Relaxed structures: Pm-3m FeNi3(111) on Fm-3m Au(111)

1 cell of FeNi3(111) on 3 of Au(111), with [1-10] along [1-21]; the film is strained by +1.6% and +1.6% in the plane and −1.8% along its normal. The learned potential PET-MAD placed the film on the substrate, for up to three pairs of terminations. DFT then relaxed up to 6 Å on each side of the interface, with the rest of the substrate held and the rest of the film rigid, and the same atoms of each slab alone.

The interface (15 Au, 6 Fe and 18 Ni atoms), relaxed in r2SCAN+rVV10:
39
Lattice="0 5.0357 0 -4.361 -2.5178 0 0 0 35.84" pbc="T T F"
Au -4.359 -0.842 6.998
Au -2.906 1.676 6.998
Au -1.452 4.194 6.998
Au -2.907 -0.004 9.426
Au -1.454 2.514 9.426
Au 0 5.032 9.426
Au -2.907 -1.679 11.797
Au -1.454 0.839 11.797
Au 0 3.357 11.797
Au -4.352 -0.835 14.166
Au -1.46 -0.811 14.162
Au -2.932 1.678 14.168
Au -1.472 2.532 16.476
Au -2.923 0 16.616
Au -0.028 0.02 16.607
Fe -3.699 1.274 18.848
Ni -3.7 -1.235 18.874
Ni -1.509 0.026 18.872
Ni -1.516 2.53 18.971
Fe -2.244 -1.231 20.839
Ni -0.055 0.013 20.857
Ni -2.246 1.264 20.883
Ni -0.046 2.535 20.884
Ni -2.967 0.012 22.883
Fe -0.786 1.269 22.874
Ni -2.967 2.533 22.871
Ni -0.787 3.791 22.872
Ni -3.692 -1.242 24.877
Ni -1.511 0.017 24.877
Fe -3.692 1.276 24.877
Ni -1.511 2.535 24.877
Fe -2.238 -1.242 26.865
Ni -0.058 0.017 26.865
Ni -2.238 1.276 26.865
Ni -0.058 2.535 26.865
Ni -2.965 0.017 28.853
Fe -0.784 1.276 28.853
Ni -2.965 2.535 28.853
Ni -0.784 3.794 28.853

The strained slab of Pm-3m FeNi3(111) alone (6 Fe and 18 Ni atoms), relaxed in r2SCAN+rVV10:
24
Lattice="0 5.0357 0 -4.361 -2.5178 0 0 0 23.04" pbc="T T F"
Fe -3.692 1.283 6.536
Ni -3.682 -1.236 6.554
Ni -1.516 0.014 6.553
Ni -1.516 2.55 6.554
Fe -2.238 -1.236 8.48
Ni -0.057 0.022 8.518
Ni -2.24 1.282 8.518
Ni -0.057 2.542 8.519
Ni -2.969 0.014 10.513
Fe -0.789 1.274 10.515
Ni -2.969 2.534 10.513
Ni -0.79 3.792 10.513
Ni -3.695 -1.241 12.514
Ni -1.514 0.018 12.514
Fe -3.695 1.277 12.514
Ni -1.514 2.536 12.514
Fe -2.241 -1.241 14.502
Ni -0.061 0.018 14.502
Ni -2.241 1.277 14.502
Ni -0.061 2.536 14.502
Ni -2.968 0.018 16.489
Fe -0.788 1.277 16.489
Ni -2.968 2.536 16.489
Ni -0.788 3.795 16.489
